Relaxed structures: In0.75Ga0.25As0.6875P0.3125/In0.25Al0.75As on InP(001)

Each layer is strained to the substrate's lattice, and an alloy is one quasirandom cell.

A superlattice of the two layers (Al17As42Ga5In26P6), relaxed in r2SCAN:
96
Lattice="8.3226 0 0 0 8.3226 0 0 0 34.7566" pbc="T T T"
Ga 4.191 0.006 0.691
In 8.31 0.008 0.727
In 0.02 4.155 0.764
In 4.15 4.158 0.756
As 2.206 0.015 2.15
As 6.13 0.006 2.182
P 2.099 4.149 2.234
As 6.233 4.158 2.283
In 2.152 6.214 3.708
In 2.151 2.11 3.754
In 6.189 2.057 3.783
In 6.18 6.268 3.771
As 0.002 2.093 5.244
As 0.016 6.24 5.194
As 4.18 2.099 5.437
As 4.153 6.231 5.408
Ga 4.172 8.316 6.745
In 8.305 8.305 6.741
Ga 4.216 4.178 6.804
In 8.252 4.191 6.799
As 2.177 0.01 8.131
As 2.184 4.153 8.163
As 6.137 8.237 8.215
P 6.114 4.256 8.251
Ga 6.127 6.218 9.638
In 2.133 2.061 9.709
In 6.185 2.11 9.674
In 2.166 6.261 9.672
As 8.211 6.227 10.976
P 8.318 2.094 11.071
P 4.257 6.33 11.131
P 4.166 1.985 11.219
In 8.303 0.014 12.519
In 4.142 4.178 12.533
Ga 4.193 8.303 12.508
In 0.031 4.146 12.559
As 6.142 0.001 13.992
P 2.103 4.17 14.032
As 2.189 8.302 13.955
As 6.229 4.155 14.051
In 2.137 2.105 15.517
In 2.127 6.208 15.541
In 6.196 2.069 15.571
In 6.204 6.248 15.563
As 0.008 2.166 17.043
As -0.001 6.149 17.061
As 4.162 2.079 17.194
As 4.171 6.239 17.196
In 8.291 0.001 18.502
Al 4.191 4.158 18.522
Al 8.289 4.153 18.477
Al 4.189 8.321 18.524
As 2.067 4.158 19.77
As 2.174 0.001 19.874
As 6.251 4.15 19.933
As 6.148 0.009 20.022
Al 6.233 6.225 21.325
In 2.09 2.106 21.376
Al 6.231 2.096 21.366
In 2.09 6.215 21.369
As 4.262 2.09 22.844
As 8.222 2.08 22.825
As 4.283 6.229 22.805
As 8.204 6.241 22.789
Al 4.207 4.177 24.147
Al 8.272 4.177 24.146
Al 4.21 8.304 24.153
Al 8.275 8.305 24.151
As 2.088 4.259 25.405
As 2.081 8.225 25.434
As 6.229 4.162 25.543
As 6.244 8.322 25.571
In 2.103 2.095 26.893
Al 6.229 2.098 26.896
Al 2.097 6.224 26.883
Al 6.231 6.225 26.894
As 8.314 6.135 28.205
As 8.214 2.186 28.298
As 4.178 6.239 28.278
As 4.279 2.081 28.374
Al 4.208 4.182 29.68
Al 8.27 4.183 29.705
Al 4.221 8.301 29.674
In 8.261 8.298 29.679
As 2.091 4.166 30.934
As 2.181 8.321 30.986
As 6.22 4.184 31.154
As 6.139 8.304 31.222
In 2.116 2.089 32.511
Al 6.211 2.09 32.536
In 2.113 6.238 32.522
Al 6.213 6.235 32.572
As 8.236 2.094 33.917
As 8.243 6.231 33.94
As 4.254 2.012 34.018
As 4.246 6.315 34.037
